Relaxed structures: Cu(111) on Al-ended Ti3AlC2(0001) (312 MAX structure)

The metal film is strained to fit the substrate, and the learned potential PET-MAD placed it. DFT then relaxed the substrate's upper half and the film's two nearest planes, with the rest of the film rigid.

The substrate's slab alone (16 Al, 32 C and 48 Ti atoms), relaxed in r2SCAN+rVV10:
96
Lattice="-4.5959 2.6534 0 -6.1278 -10.6137 0 0 0 35.6368" pbc="T T F"
Ti -6.128 -8.845 5.5
Ti -7.66 -6.191 5.5
Ti -4.596 -6.191 5.5
Ti -6.128 -3.538 5.5
Ti -3.064 -3.538 5.5
Ti -4.596 -0.884 5.5
Ti -1.532 -0.884 5.5
Ti -3.064 1.769 5.5
C -9.191 -7.076 6.523
C -6.128 -7.076 6.523
C -7.66 -4.422 6.523
C -4.596 -4.423 6.523
C -6.128 -1.769 6.523
C -3.064 -1.769 6.523
C -4.596 0.884 6.523
C -1.532 0.884 6.523
Ti -7.66 -7.961 7.852
Ti -4.596 -7.961 7.852
Ti -6.128 -5.307 7.852
Ti -3.064 -5.307 7.852
Ti -4.596 -2.654 7.852
Ti -1.532 -2.654 7.852
Ti -3.064 0 7.852
Ti 0 0 7.852
C -6.128 -8.845 9.13
C -7.66 -6.192 9.13
C -4.596 -6.192 9.13
C -6.128 -3.538 9.13
C -3.064 -3.538 9.13
C -4.596 -0.885 9.13
C -1.532 -0.885 9.13
C -3.064 1.769 9.13
Ti -9.192 -7.076 10.205
Ti -6.128 -7.076 10.205
Ti -7.66 -4.423 10.205
Ti -4.596 -4.423 10.205
Ti -6.128 -1.769 10.205
Ti -3.064 -1.769 10.205
Ti -4.596 0.884 10.205
Ti -1.532 0.884 10.205
Al -7.66 -7.96 12.492
Al -4.596 -7.96 12.492
Al -6.128 -5.307 12.492
Al -3.064 -5.307 12.492
Al -4.596 -2.653 12.492
Al -1.532 -2.653 12.492
Al -3.064 0 12.492
Al 0 0 12.492
Ti -9.192 -7.076 14.775
Ti -6.128 -7.076 14.775
Ti -7.66 -4.422 14.775
Ti -4.596 -4.422 14.775
Ti -6.128 -1.769 14.775
Ti -3.064 -1.769 14.775
Ti -4.596 0.884 14.775
Ti -1.532 0.884 14.775
C -6.128 -8.845 15.848
C -7.66 -6.191 15.848
C -4.596 -6.191 15.848
C -6.128 -3.538 15.848
C -3.064 -3.538 15.848
C -4.596 -0.884 15.848
C -1.532 -0.884 15.848
C -3.064 1.769 15.848
Ti -7.66 -7.96 17.145
Ti -4.596 -7.96 17.145
Ti -6.128 -5.307 17.145
Ti -3.064 -5.307 17.145
Ti -4.596 -2.653 17.145
Ti -1.532 -2.653 17.145
Ti -3.064 0 17.145
Ti 0 0 17.145
C -9.192 -7.076 18.424
C -6.128 -7.076 18.424
C -7.66 -4.422 18.424
C -4.596 -4.423 18.424
C -6.128 -1.769 18.424
C -3.064 -1.769 18.424
C -4.596 0.884 18.424
C -1.532 0.884 18.424
Ti -6.128 -8.845 19.513
Ti -7.66 -6.191 19.513
Ti -4.596 -6.191 19.513
Ti -6.128 -3.538 19.513
Ti -3.064 -3.538 19.513
Ti -4.596 -0.884 19.513
Ti -1.532 -0.884 19.513
Ti -3.064 1.769 19.513
Al -7.66 -7.96 21.748
Al -4.596 -7.96 21.748
Al -6.128 -5.307 21.748
Al -3.064 -5.307 21.748
Al -4.596 -2.653 21.748
Al -1.532 -2.653 21.748
Al -3.064 0 21.748
Al 0 0 21.748

The strained film alone (48 Cu atoms), relaxed in r2SCAN+rVV10:
48
Lattice="-4.5959 2.6534 0 -6.1278 -10.6137 0 0 0 35.6368" pbc="T T F"
Cu -6.645 -8.565 24.059
Cu -4.475 -7.459 24.059
Cu -8.943 -7.238 24.059
Cu -6.773 -6.132 24.059
Cu -4.603 -5.027 24.059
Cu -2.433 -3.921 24.059
Cu -6.901 -3.7 24.059
Cu -4.73 -2.594 24.059
Cu -2.56 -1.489 24.059
Cu -0.39 -0.383 24.059
Cu -4.858 -0.162 24.059
Cu -2.688 0.943 24.059
Cu -5.742 -9.652 26.099
Cu -8.04 -8.325 26.099
Cu -5.869 -7.219 26.099
Cu -3.699 -6.114 26.099
Cu -8.167 -5.892 26.099
Cu -5.997 -4.787 26.099
Cu -3.827 -3.681 26.099
Cu -1.657 -2.576 26.099
Cu -6.125 -2.355 26.099
Cu -3.954 -1.249 26.099
Cu -1.784 -0.143 26.099
Cu -4.082 1.183 26.099
Cu -7.147 -9.425 28.149
Cu -4.977 -8.32 28.149
Cu -9.445 -8.099 28.149
Cu -7.275 -6.993 28.149
Cu -5.105 -5.888 28.149
Cu -2.934 -4.782 28.149
Cu -7.403 -4.561 28.149
Cu -5.232 -3.455 28.149
Cu -3.062 -2.35 28.149
Cu -0.892 -1.244 28.149
Cu -5.36 -1.023 28.149
Cu -3.19 0.083 28.149
Cu -6.466 -8.246 30.205
Cu -4.296 -7.14 30.205
Cu -8.764 -6.919 30.205
Cu -6.594 -5.814 30.205
Cu -4.424 -4.708 30.205
Cu -2.253 -3.603 30.205
Cu -6.722 -3.381 30.205
Cu -4.551 -2.276 30.205
Cu -2.381 -1.17 30.205
Cu -0.211 -0.065 30.205
Cu -4.679 0.157 30.205
Cu -2.509 1.262 30.205
